Relaxed structures: I4/mmm In(101) on Pmn21 TaIrTe4(001)

16 cells of In(101) on 3 of TaIrTe4(001), with [35-3] along [100]; the film is strained by −1.4% and −4.5% in the plane and +4.8% along its normal. The learned potential PET-MAD placed the film on the substrate, for up to three pairs of terminations. DFT then relaxed up to 6 Å on each side of the interface, with the rest of the substrate held and the rest of the film rigid, and the same atoms of each slab alone.

The strained slab of I4/mmm In(101) alone (In80), relaxed in r2SCAN+rVV10:
80
Lattice="-11.4514 0 0 -3.8171 -12.5387 0 0 0 25.6" pbc="T T F"
In -14.519 -12.277 7.174
In -11.417 -11.498 7.174
In -8.316 -10.717 7.173
In -5.212 -9.923 7.174
In -13.562 -9.143 7.175
In -10.463 -8.363 7.176
In -7.363 -7.583 7.176
In -4.259 -6.79 7.174
In -12.61 -6.009 7.175
In -9.509 -5.23 7.177
In -6.41 -4.446 7.175
In -3.305 -3.656 7.175
In -11.655 -2.876 7.177
In -8.557 -2.093 7.173
In -5.454 -1.313 7.173
In -2.35 -0.521 7.174
In -9.645 -12.019 9.976
In -6.543 -11.232 9.976
In -3.442 -10.448 9.977
In -11.793 -9.667 9.979
In -8.691 -8.885 9.977
In -5.589 -8.096 9.978
In -2.488 -7.314 9.977
In -10.836 -6.533 9.978
In -7.736 -5.748 9.978
In -4.633 -4.961 9.976
In -1.531 -4.181 9.978
In -9.882 -3.396 9.978
In -6.782 -2.614 9.976
In -3.679 -1.828 9.977
In -0.578 -1.044 9.978
In -8.928 -0.262 9.976
In -7.888 -12.503 12.795
In -4.787 -11.72 12.795
In -13.137 -10.936 12.795
In -10.036 -10.152 12.795
In -6.934 -9.369 12.795
In -3.833 -8.585 12.795
In -12.183 -7.801 12.795
In -9.081 -7.018 12.795
In -5.98 -6.234 12.795
In -2.878 -5.45 12.795
In -11.228 -4.667 12.795
In -8.127 -3.883 12.795
In -5.026 -3.099 12.795
In -1.924 -2.316 12.795
In -10.274 -1.532 12.795
In -7.173 -0.748 12.795
In -14.471 -12.229 15.585
In -11.37 -11.446 15.585
In -8.268 -10.662 15.585
In -5.167 -9.878 15.585
In -13.517 -9.095 15.585
In -10.415 -8.311 15.585
In -7.314 -7.527 15.585
In -4.213 -6.744 15.585
In -12.562 -5.96 15.585
In -9.461 -5.176 15.585
In -6.36 -4.393 15.585
In -3.258 -3.609 15.585
In -11.608 -2.825 15.585
In -8.507 -2.042 15.585
In -5.405 -1.258 15.585
In -2.304 -0.474 15.585
In -9.594 -11.945 18.372
In -6.492 -11.162 18.372
In -3.391 -10.378 18.372
In -11.741 -9.594 18.372
In -8.64 -8.811 18.372
In -5.538 -8.027 18.372
In -2.437 -7.243 18.372
In -10.787 -6.46 18.372
In -7.685 -5.676 18.372
In -4.584 -4.892 18.372
In -1.482 -4.109 18.372
In -9.832 -3.325 18.372
In -6.731 -2.541 18.372
In -3.63 -1.758 18.372
In -0.528 -0.974 18.372
In -8.878 -0.19 18.372
